Relaxed structures from a DFT study of interstitial H near the interface of pseudomorphic Si0.5Ge0.5 on Si(001)

They can include metastable forms and reference structures, such as a clean host or a free molecule. Learned potentials proposed many of the starting structures, and made any amorphous part.

A periodic cell (Ge60HSi180, charge -1), relaxed in r2SCAN:
241
Lattice="12.174 0 0 0 12.174 0 0 0 33.1968" pbc="T T T"
Ge 7.907 0.596 0.701
Si 11.588 1.82 0.686
Si 3.043 3.024 0.741
Si 6.673 4.266 0.683
Ge 10.344 5.473 0.677
Ge 1.832 6.673 0.727
Si 5.464 7.966 0.699
Ge 9.116 9.163 0.71
Ge 0.626 10.312 0.71
Si 4.266 11.573 0.736
Ge 0.023 0.022 2.12
Si 3.651 1.209 2.121
Ge 7.249 2.453 2.118
Ge 10.994 3.63 2.109
Si 2.412 4.818 2.121
Ge 6.073 6.11 2.062
Ge 9.783 7.318 2.138
Si 1.226 8.499 2.134
Si 4.891 9.763 2.106
Si 8.479 10.962 2.134
Si 1.86 0.615 3.522
Si 5.443 1.793 3.525
Ge 9.124 3.043 3.529
Si 0.623 4.259 3.527
Ge 4.227 5.477 3.507
Ge 7.897 6.731 3.534
Si 11.633 7.881 3.525
Ge 3.054 9.15 3.517
Si 6.68 10.364 3.518
Ge 10.316 11.558 3.514
Si 6.078 -0.001 4.906
Ge 1.22 2.429 4.948
Ge 4.859 3.621 4.948
Si 0.02 6.066 4.894
Si 3.644 7.306 4.907
Si 7.283 8.564 4.902
Ge 10.989 9.702 4.912
Si 2.463 11.005 4.911
Ge 9.721 1.212 4.996
Ge 8.493 4.874 4.97
Si 7.847 0.617 6.332
Ge 1.84 6.661 6.316
Ge 5.47 7.905 6.294
Ge 9.118 9.091 6.327
Ge 0.642 10.419 6.337
Si 4.263 11.597 6.282
Si 11.572 1.817 6.378
Si 3.033 3.056 6.368
Si 6.682 4.221 6.357
Ge 10.39 5.479 6.351
Ge 3.654 1.216 7.747
Si 7.26 2.416 7.719
Si 10.986 3.627 7.728
Si 2.459 4.851 7.75
Ge 1.2 8.524 7.739
Ge 4.848 9.778 7.704
Ge 8.545 10.988 7.726
Si 0.004 0.039 7.786
Ge 6.079 6.053 7.755
Si 9.716 7.281 7.76
Si 5.481 1.864 9.146
Ge 9.124 3.018 9.08
Si 7.918 6.694 9.125
Si 10.377 11.55 9.141
Si 1.816 0.621 9.161
Ge 0.624 4.24 9.158
Si 4.242 5.444 9.151
Ge 11.523 7.905 9.18
Ge 3.031 9.152 9.179
Ge 6.696 10.368 9.152
Ge 9.732 1.183 10.549
Si 4.832 3.64 10.534
Ge 8.512 4.872 10.519
Si 2.398 10.998 10.535
Ge 6.103 0.061 10.575
Si 1.26 2.417 10.571
Si 0.032 6.079 10.56
Ge 3.658 7.264 10.581
Ge 7.31 8.498 10.566
Si 10.912 9.755 10.553
Ge 10.369 5.495 11.943
Ge 0.583 10.365 11.935
Ge 4.21 11.6 11.949
Si 7.931 0.618 12.006
Ge 11.598 1.807 11.966
Si 3.05 3.048 11.954
Ge 6.663 4.221 11.953
Si 1.818 6.639 11.965
Si 5.487 7.884 11.968
Si 9.122 9.184 11.958
Si 3.64 1.255 13.348
Ge 1.213 8.484 13.339
Ge 4.881 9.726 13.34
Si 7.328 2.422 13.373
Ge 10.957 3.658 13.403
Si 2.435 4.847 13.358
Ge 6.056 6.078 13.409
Ge 9.689 7.342 13.364
Si 8.554 10.98 13.356
Si 12.15 12.154 13.383
Ge 1.818 0.618 14.737
Ge 5.474 1.825 14.765
Si 9.098 3.066 14.768
Si 0.638 4.272 14.752
Si 4.211 5.452 14.79
Si 7.904 6.664 14.788
Ge 11.539 7.947 14.804
Ge 3.057 9.077 14.792
Ge 6.728 10.378 14.768
Si 10.351 11.558 14.757
Ge 9.719 1.225 16.15
Si 6.082 0.007 16.191
Ge 1.214 2.466 16.189
Si 4.86 3.663 16.165
Si 8.517 4.863 16.161
Ge 0.011 6.062 16.183
Si 3.653 7.25 16.197
Ge 7.313 8.494 16.189
Si 10.929 9.783 16.19
Ge 2.427 10.953 16.194
Si 6.685 4.262 17.522
Si 7.894 0.6 17.557
Si 11.549 1.827 17.573
Si 3.073 3.057 17.567
Si 10.325 5.461 17.551
Si 1.84 6.697 17.581
Si 5.453 7.894 17.569
Si 9.142 9.137 17.578
Si 0.571 10.349 17.573
Si 4.275 11.573 17.56
Si 12.157 0.003 18.933
Si 3.659 1.223 18.923
Si 7.294 2.441 18.901
Si 10.937 3.649 18.924
Si 2.437 4.868 18.936
Si 6.069 6.059 18.913
Si 9.732 7.292 18.919
Si 1.2 8.519 18.931
Si 4.838 9.739 18.913
Si 8.502 10.954 18.929
Si 7.908 6.629 20.247
Si 1.825 0.609 20.278
Si 5.477 1.848 20.284
Si 9.118 3.028 20.283
Si 0.598 4.256 20.279
Si 4.252 5.49 20.297
Si 11.55 7.898 20.288
Si 3.029 9.131 20.287
Si 6.648 10.392 20.254
Si 10.331 11.555 20.29
H 8.873 9.039 20.482
Si 7.559 8.604 21.454
Si 6.071 0.018 21.64
Si 9.736 1.208 21.642
Si 1.214 2.434 21.639
Si 4.869 3.666 21.648
Si 8.513 4.846 21.643
Si 0.008 6.084 21.645
Si 10.943 9.728 21.645
Si 2.442 10.964 21.646
Si 3.69 7.328 21.66
Si 5.599 7.955 22.912
Si 7.909 0.601 23.003
Si 11.561 1.826 23.002
Si 3.04 3.046 23.001
Si 6.692 4.267 23.016
Si 10.343 5.481 22.998
Si 1.844 6.703 22.991
Si 0.61 10.349 22.989
Si 4.264 11.566 23.008
Si 9.168 9.141 23.067
Si 6.082 6.125 24.333
Si 4.888 9.712 24.327
Si 3.649 1.218 24.362
Si 7.302 2.431 24.362
Si 10.956 3.657 24.361
Si 2.439 4.878 24.36
Si 9.746 7.296 24.389
Si 1.225 8.526 24.355
Si 8.52 10.963 24.39
Si 0.001 12.172 24.359
Si 1.823 0.614 25.721
Si 5.476 1.825 25.723
Si 9.13 3.043 25.722
Si 0.611 4.268 25.72
Si 4.276 5.484 25.708
Si 7.905 6.688 25.722
Si 11.58 7.911 25.727
Si 3.06 9.136 25.703
Si 6.682 10.345 25.721
Si 10.351 11.576 25.731
Si 9.745 1.224 27.093
Si 1.219 2.443 27.081
Si 4.872 3.657 27.077
Si 8.518 4.866 27.085
Si 0.009 6.09 27.091
Si 3.654 7.307 27.069
Si 7.303 8.52 27.078
Si 10.958 9.741 27.083
Si 2.438 10.955 27.07
Si 6.081 12.171 27.081
Si 7.908 0.608 28.44
Si 11.573 1.835 28.449
Si 3.048 3.049 28.441
Si 6.695 4.253 28.447
Si 10.348 5.478 28.443
Si 1.837 6.701 28.444
Si 5.476 7.907 28.434
Si 9.127 9.132 28.441
Si 0.615 10.355 28.435
Si 4.255 11.567 28.44
Si 0.013 0.005 29.803
Si 3.648 1.219 29.801
Si 7.298 2.426 29.811
Si 10.961 3.656 29.81
Si 2.445 4.876 29.805
Si 6.081 6.082 29.801
Si 9.731 7.304 29.802
Si 1.221 8.533 29.799
Si 4.867 9.734 29.79
Si 8.519 10.961 29.804
Si 11.563 7.919 31.149
Si 1.836 0.607 31.176
Si 5.465 1.826 31.172
Si 9.131 3.037 31.163
Si 0.623 4.258 31.163
Si 4.263 5.48 31.178
Si 7.9 6.696 31.163
Si 3.05 9.134 31.163
Si 6.684 10.348 31.155
Si 10.356 11.574 31.153
Si 9.766 1.221 32.525
Si 1.236 2.436 32.539
Si 4.848 3.647 32.545
Si 8.486 4.855 32.511
Si 0.007 6.094 32.494
Si 3.669 7.319 32.529
Si 7.278 8.523 32.518
Si 10.956 9.747 32.503
Si 2.472 10.958 32.535
Si 6.056 12.163 32.52

A periodic cell (Ge60HSi180, charge -1), relaxed in r2SCAN:
241
Lattice="12.174 0 0 0 12.174 0 0 0 33.1968" pbc="T T T"
Ge 7.905 0.595 0.7
Si 11.586 1.818 0.685
Si 3.041 3.023 0.74
Si 6.671 4.266 0.682
Ge 10.341 5.472 0.676
Ge 1.83 6.671 0.725
Si 5.461 7.965 0.697
Ge 9.113 9.163 0.71
Ge 0.624 10.311 0.71
Si 4.264 11.572 0.734
Ge 0.022 0.022 2.12
Si 3.65 1.208 2.12
Ge 7.248 2.453 2.116
Ge 10.993 3.629 2.107
Si 2.411 4.818 2.12
Ge 6.071 6.11 2.061
Ge 9.782 7.318 2.137
Si 1.224 8.498 2.132
Si 4.889 9.763 2.104
Si 8.477 10.962 2.134
Si 1.86 0.615 3.521
Si 5.442 1.793 3.524
Ge 9.124 3.043 3.527
Si 0.623 4.259 3.526
Ge 4.227 5.477 3.506
Ge 7.896 6.73 3.533
Si 11.631 7.881 3.524
Ge 3.053 9.15 3.515
Si 6.679 10.364 3.517
Ge 10.315 11.557 3.514
Si 6.078 -0.001 4.905
Ge 1.221 2.429 4.947
Ge 4.86 3.62 4.947
Si 0.02 6.066 4.893
Si 3.645 7.307 4.907
Si 7.283 8.564 4.902
Ge 10.989 9.702 4.911
Si 2.463 11.005 4.909
Ge 9.722 1.213 4.995
Ge 8.494 4.874 4.968
Si 7.848 0.617 6.332
Ge 1.841 6.662 6.315
Ge 5.471 7.905 6.293
Ge 9.118 9.092 6.326
Ge 0.642 10.42 6.336
Si 4.264 11.598 6.281
Si 11.573 1.817 6.377
Si 3.034 3.057 6.367
Si 6.684 4.221 6.356
Ge 10.391 5.479 6.35
Ge 3.656 1.217 7.745
Si 7.261 2.416 7.719
Si 10.988 3.628 7.727
Si 2.461 4.851 7.748
Ge 1.203 8.526 7.737
Ge 4.851 9.78 7.702
Ge 8.548 10.989 7.726
Si 0.006 0.04 7.785
Ge 6.082 6.053 7.753
Si 9.719 7.281 7.759
Si 5.483 1.864 9.146
Ge 9.127 3.018 9.08
Si 4.246 5.444 9.149
Si 7.92 6.695 9.123
Si 10.38 11.551 9.142
Si 1.819 0.622 9.159
Ge 0.627 4.242 9.157
Ge 11.526 7.907 9.179
Ge 3.034 9.154 9.178
Ge 6.699 10.37 9.151
Si 4.833 3.641 10.534
Ge 8.514 4.873 10.517
Si 2.404 11 10.534
Ge 6.107 0.063 10.576
Ge 9.738 1.185 10.551
Si 1.264 2.418 10.569
Si 0.037 6.082 10.559
Ge 3.664 7.265 10.576
Ge 7.314 8.499 10.563
Si 10.918 9.756 10.554
Ge 10.372 5.498 11.939
Ge 0.589 10.367 11.935
Si 7.936 0.619 12.007
Ge 11.605 1.808 11.968
Si 3.05 3.05 11.955
Ge 6.666 4.22 11.951
Si 1.827 6.64 11.961
Si 5.492 7.886 11.965
Si 9.126 9.185 11.956
Ge 4.215 11.602 11.95
Si 3.644 1.259 13.347
Ge 1.23 8.486 13.335
Ge 4.889 9.727 13.338
Si 7.332 2.423 13.374
Ge 10.962 3.662 13.399
Si 2.438 4.852 13.359
Ge 6.058 6.076 13.404
Ge 9.693 7.344 13.363
Si 8.56 10.981 13.356
Si 12.162 12.155 13.385
Ge 1.832 0.612 14.743
Ge 5.477 1.828 14.768
Si 9.105 3.071 14.766
Si 0.639 4.278 14.754
Si 4.215 5.458 14.791
Si 7.904 6.666 14.783
Ge 11.553 7.947 14.79
Ge 3.069 9.08 14.796
Ge 6.735 10.379 14.768
Si 10.36 11.559 14.754
Ge 9.731 1.23 16.145
Si 6.072 0.003 16.189
Ge 1.22 2.469 16.182
Si 4.864 3.669 16.166
Si 8.514 4.867 16.16
Ge 0.014 6.072 16.189
Si 3.671 7.256 16.202
Ge 7.304 8.487 16.187
Si 10.958 9.782 16.177
Ge 2.462 10.954 16.21
Si 7.89 0.609 17.532
Si 6.689 4.266 17.529
Si 9.159 9.135 17.537
Si 11.561 1.829 17.569
Si 3.077 3.055 17.561
Si 10.322 5.461 17.553
Si 1.852 6.703 17.578
Si 5.449 7.929 17.591
Si 0.592 10.356 17.567
Si 4.309 11.538 17.602
Si 0.002 0.008 18.93
Si 3.667 1.219 18.91
Si 7.298 2.438 18.904
Si 10.943 3.649 18.922
Si 2.445 4.869 18.929
Si 6.082 6.083 18.905
Si 9.743 7.304 18.911
Si 1.229 8.532 18.925
Si 8.554 10.969 18.858
Si 4.992 9.767 19.007
Si 1.838 0.615 20.269
Si 5.466 1.854 20.277
Si 9.123 3.032 20.281
Si 0.606 4.258 20.275
Si 4.264 5.491 20.289
Si 7.909 6.671 20.266
Si 11.572 7.905 20.276
Si 3.077 9.157 20.255
Si 10.336 11.563 20.269
Si 6.953 10.427 20.474
H 8.255 10.867 21.456
Si 9.722 1.204 21.634
Si 1.213 2.431 21.636
Si 4.867 3.668 21.647
Si 8.52 4.859 21.635
Si 12.169 6.08 21.639
Si 3.637 7.322 21.631
Si 10.937 9.73 21.625
Si 2.424 10.955 21.63
Si 6.042 0.054 21.662
Si 7.299 8.446 21.667
Si 7.897 0.602 22.994
Si 11.552 1.823 22.989
Si 3.037 3.046 22.998
Si 6.696 4.261 23.008
Si 10.342 5.475 23.001
Si 1.82 6.697 22.995
Si 5.459 7.893 23.004
Si 9.117 9.12 22.991
Si 0.593 10.341 22.982
Si 4.231 11.577 23
Si 4.867 9.743 24.348
Si 8.509 10.949 24.349
Si 3.638 1.222 24.367
Si 7.311 2.432 24.364
Si 10.951 3.648 24.358
Si 2.431 4.872 24.359
Si 6.08 6.082 24.371
Si 9.744 7.306 24.363
Si 1.209 8.524 24.354
Si 12.161 12.169 24.351
Si 1.81 0.613 25.718
Si 5.476 1.829 25.716
Si 9.127 3.048 25.727
Si 0.602 4.264 25.718
Si 4.256 5.469 25.727
Si 7.916 6.692 25.721
Si 11.565 7.908 25.726
Si 3.04 9.132 25.708
Si 6.691 10.345 25.717
Si 10.332 11.561 25.714
Si 9.735 1.216 27.081
Si 1.209 2.439 27.081
Si 4.864 3.644 27.086
Si 8.52 4.869 27.088
Si 0 6.088 27.088
Si 3.645 7.304 27.073
Si 7.299 8.518 27.077
Si 10.95 9.74 27.079
Si 2.429 10.958 27.07
Si 6.08 12.172 27.074
Si 7.904 0.607 28.437
Si 11.561 1.827 28.443
Si 3.038 3.042 28.444
Si 6.692 4.253 28.445
Si 10.345 5.479 28.447
Si 1.826 6.698 28.445
Si 5.472 7.905 28.433
Si 9.122 9.132 28.441
Si 0.607 10.352 28.434
Si 4.254 11.565 28.433
Si 0.008 0.003 29.801
Si 3.645 1.214 29.801
Si 7.295 2.425 29.809
Si 10.955 3.651 29.807
Si 2.438 4.872 29.805
Si 6.076 6.081 29.8
Si 9.728 7.305 29.803
Si 1.215 8.531 29.799
Si 4.864 9.733 29.787
Si 8.515 10.96 29.802
Si 1.833 0.604 31.175
Si 5.462 1.825 31.17
Si 9.127 3.036 31.163
Si 0.616 4.254 31.162
Si 4.258 5.478 31.176
Si 7.896 6.695 31.162
Si 11.559 7.919 31.151
Si 3.046 9.133 31.16
Si 6.681 10.348 31.154
Si 10.352 11.572 31.152
Si 9.764 1.22 32.524
Si 1.234 2.434 32.538
Si 4.845 3.646 32.544
Si 8.483 4.854 32.51
Si 0.003 6.091 32.492
Si 3.665 7.318 32.526
Si 7.275 8.523 32.517
Si 10.953 9.747 32.504
Si 2.469 10.956 32.534
Si 6.053 12.163 32.519

A periodic cell (Ge60HSi180, charge -1), relaxed in r2SCAN:
241
Lattice="12.174 0 0 0 12.174 0 0 0 33.1968" pbc="T T T"
Ge 7.91 0.593 0.697
Si 11.591 1.816 0.682
Si 3.046 3.021 0.737
Si 6.676 4.263 0.679
Ge 10.346 5.47 0.675
Ge 1.834 6.669 0.723
Si 5.466 7.963 0.695
Ge 9.118 9.161 0.708
Ge 0.629 10.309 0.707
Si 4.269 11.57 0.733
Ge 0.025 0.019 2.117
Si 3.653 1.206 2.118
Ge 7.251 2.45 2.114
Ge 10.996 3.626 2.105
Si 2.414 4.815 2.117
Ge 6.075 6.107 2.059
Ge 9.785 7.315 2.135
Si 1.228 8.495 2.13
Si 4.893 9.76 2.103
Si 8.481 10.959 2.131
Si 1.863 0.612 3.518
Si 5.445 1.79 3.522
Ge 9.127 3.04 3.525
Si 0.626 4.256 3.524
Ge 4.23 5.474 3.504
Ge 7.899 6.728 3.531
Si 11.634 7.878 3.522
Ge 3.056 9.147 3.513
Si 6.682 10.361 3.515
Ge 10.318 11.555 3.512
Ge 1.222 2.426 4.945
Ge 4.861 3.618 4.945
Si 0.022 6.063 4.891
Si 3.646 7.304 4.904
Si 7.285 8.561 4.9
Ge 10.991 9.699 4.909
Si 2.465 11.002 4.907
Si 6.079 12.17 4.903
Ge 9.723 1.21 4.993
Ge 8.495 4.871 4.966
Si 7.848 0.615 6.329
Ge 10.392 5.476 6.348
Ge 1.842 6.659 6.313
Ge 5.472 7.902 6.292
Ge 9.119 9.089 6.324
Ge 0.643 10.417 6.334
Si 4.264 11.594 6.279
Si 11.574 1.814 6.374
Si 3.035 3.054 6.364
Si 6.685 4.218 6.354
Ge 3.655 1.213 7.742
Si 7.261 2.413 7.717
Si 10.988 3.624 7.724
Si 2.461 4.848 7.746
Ge 1.202 8.522 7.736
Ge 4.851 9.776 7.701
Ge 8.547 10.986 7.724
Si 0.005 0.036 7.782
Ge 6.081 6.05 7.752
Si 9.718 7.278 7.757
Si 5.481 1.86 9.143
Ge 9.127 3.014 9.078
Si 4.244 5.441 9.148
Si 7.92 6.691 9.122
Ge 6.697 10.366 9.15
Si 10.378 11.547 9.139
Si 1.817 0.618 9.157
Ge 0.625 4.238 9.154
Ge 11.525 7.903 9.178
Ge 3.033 9.151 9.176
Ge 9.735 1.181 10.549
Si 4.831 3.636 10.531
Ge 8.514 4.869 10.515
Si 2.401 10.997 10.532
Ge 6.104 0.06 10.574
Si 1.26 2.415 10.566
Si 0.034 6.077 10.557
Ge 3.66 7.261 10.575
Ge 7.312 8.495 10.562
Si 10.914 9.753 10.551
Ge 6.665 4.214 11.946
Ge 10.371 5.492 11.94
Ge 0.585 10.365 11.932
Ge 4.211 11.6 11.949
Si 7.933 0.616 12.004
Ge 11.601 1.804 11.966
Si 3.046 3.045 11.952
Si 1.822 6.635 11.961
Si 5.489 7.882 11.963
Si 9.123 9.182 11.954
Si 3.636 1.256 13.348
Ge 1.222 8.483 13.33
Ge 4.883 9.723 13.336
Si 7.331 2.42 13.373
Ge 10.959 3.655 13.401
Si 2.431 4.844 13.358
Ge 6.055 6.069 13.398
Ge 9.693 7.34 13.36
Si 8.557 10.978 13.354
Si 12.156 12.152 13.383
Ge 1.822 0.613 14.745
Ge 5.471 1.83 14.762
Si 9.104 3.06 14.77
Si 0.636 4.266 14.758
Si 4.213 5.447 14.784
Si 7.902 6.655 14.775
Ge 11.547 7.949 14.792
Ge 3.057 9.082 14.79
Ge 6.729 10.376 14.765
Si 10.354 11.556 14.753
Si 6.068 0.006 16.182
Ge 9.735 1.223 16.154
Ge 1.203 2.457 16.198
Si 4.861 3.666 16.17
Si 8.516 4.861 16.157
Ge 0.011 6.069 16.18
Si 3.655 7.246 16.183
Ge 7.309 8.481 16.175
Si 10.954 9.785 16.18
Ge 2.422 10.947 16.208
Si 7.883 0.605 17.53
Si 6.691 4.263 17.529
Si 10.325 5.458 17.549
Si 9.153 9.131 17.535
Si 11.559 1.79 17.601
Si 3.072 3.046 17.564
Si 1.848 6.694 17.57
Si 5.449 7.893 17.558
Si 0.559 10.383 17.596
Si 4.277 11.564 17.57
Si 3.646 1.212 18.927
Si 7.3 2.436 18.903
Si 10.95 3.645 18.912
Si 2.445 4.864 18.927
Si 6.089 6.079 18.912
Si 9.746 7.302 18.907
Si 1.208 8.525 18.904
Si 4.861 9.727 18.921
Si 8.478 10.942 18.855
Si 12.044 12.138 19.015
Si 1.79 0.59 20.251
Si 5.477 1.829 20.277
Si 9.125 3.066 20.272
Si 0.61 4.243 20.275
Si 4.269 5.476 20.285
Si 7.911 6.705 20.271
Si 11.585 7.88 20.272
Si 3.029 9.132 20.269
Si 6.7 10.343 20.266
Si 10.084 11.479 20.473
H 8.78 11.039 21.453
Si 6.105 0.003 21.625
Si 1.232 2.419 21.629
Si 4.881 3.653 21.644
Si 8.52 4.883 21.634
Si 0.009 6.064 21.639
Si 3.656 7.309 21.633
Si 7.316 8.53 21.63
Si 2.443 10.964 21.628
Si 9.741 1.287 21.666
Si 11.001 9.68 21.657
Si 7.926 0.609 22.989
Si 11.582 1.845 23.001
Si 3.05 3.041 22.993
Si 6.704 4.262 23.004
Si 10.351 5.476 23.001
Si 1.832 6.692 22.996
Si 5.489 7.914 22.988
Si 9.145 9.131 22.988
Si 0.635 10.337 22.997
Si 4.273 11.573 22.981
Si 4.879 9.743 24.347
Si 8.533 10.956 24.347
Si -0.001 12.17 24.348
Si 3.658 1.216 24.353
Si 7.303 2.427 24.36
Si 10.963 3.656 24.367
Si 2.44 4.866 24.357
Si 6.092 6.09 24.358
Si 9.736 7.303 24.36
Si 1.228 8.517 24.364
Si 1.826 0.609 25.708
Si 5.479 1.83 25.719
Si 9.131 3.04 25.719
Si 0.613 4.269 25.724
Si 4.266 5.474 25.717
Si 7.92 6.685 25.724
Si 11.567 7.909 25.718
Si 3.057 9.128 25.714
Si 6.708 10.347 25.71
Si 10.349 11.563 25.718
Si 9.744 1.215 27.08
Si 1.222 2.436 27.075
Si 4.871 3.649 27.082
Si 8.525 4.86 27.085
Si 0.007 6.094 27.087
Si 3.658 7.301 27.076
Si 7.308 8.518 27.074
Si 10.961 9.738 27.078
Si 2.44 10.958 27.068
Si 6.09 12.171 27.07
Si 7.912 0.605 28.435
Si 11.573 1.826 28.438
Si 3.046 3.045 28.441
Si 6.699 4.25 28.445
Si 10.352 5.476 28.442
Si 1.834 6.701 28.444
Si 5.484 7.904 28.433
Si 9.131 9.129 28.438
Si 0.617 10.351 28.431
Si 4.264 11.564 28.431
Si 0.016 0.001 29.797
Si 3.654 1.215 29.797
Si 7.302 2.422 29.808
Si 10.964 3.649 29.803
Si 2.442 4.873 29.802
Si 6.085 6.079 29.8
Si 9.734 7.301 29.8
Si 1.224 8.532 29.799
Si 4.871 9.732 29.786
Si 8.522 10.958 29.8
Si 11.565 7.917 31.148
Si 10.359 11.57 31.149
Si 1.84 0.603 31.171
Si 5.468 1.823 31.169
Si 9.134 3.033 31.159
Si 0.622 4.253 31.16
Si 4.264 5.477 31.173
Si 7.904 6.693 31.161
Si 3.054 9.132 31.16
Si 6.688 10.346 31.152
Si 9.769 1.217 32.521
Si 1.239 2.432 32.535
Si 4.849 3.644 32.541
Si 8.489 4.851 32.508
Si 0.008 6.089 32.491
Si 3.671 7.316 32.525
Si 7.281 8.52 32.515
Si 10.958 9.744 32.501
Si 2.475 10.956 32.532
Si 6.059 12.16 32.518
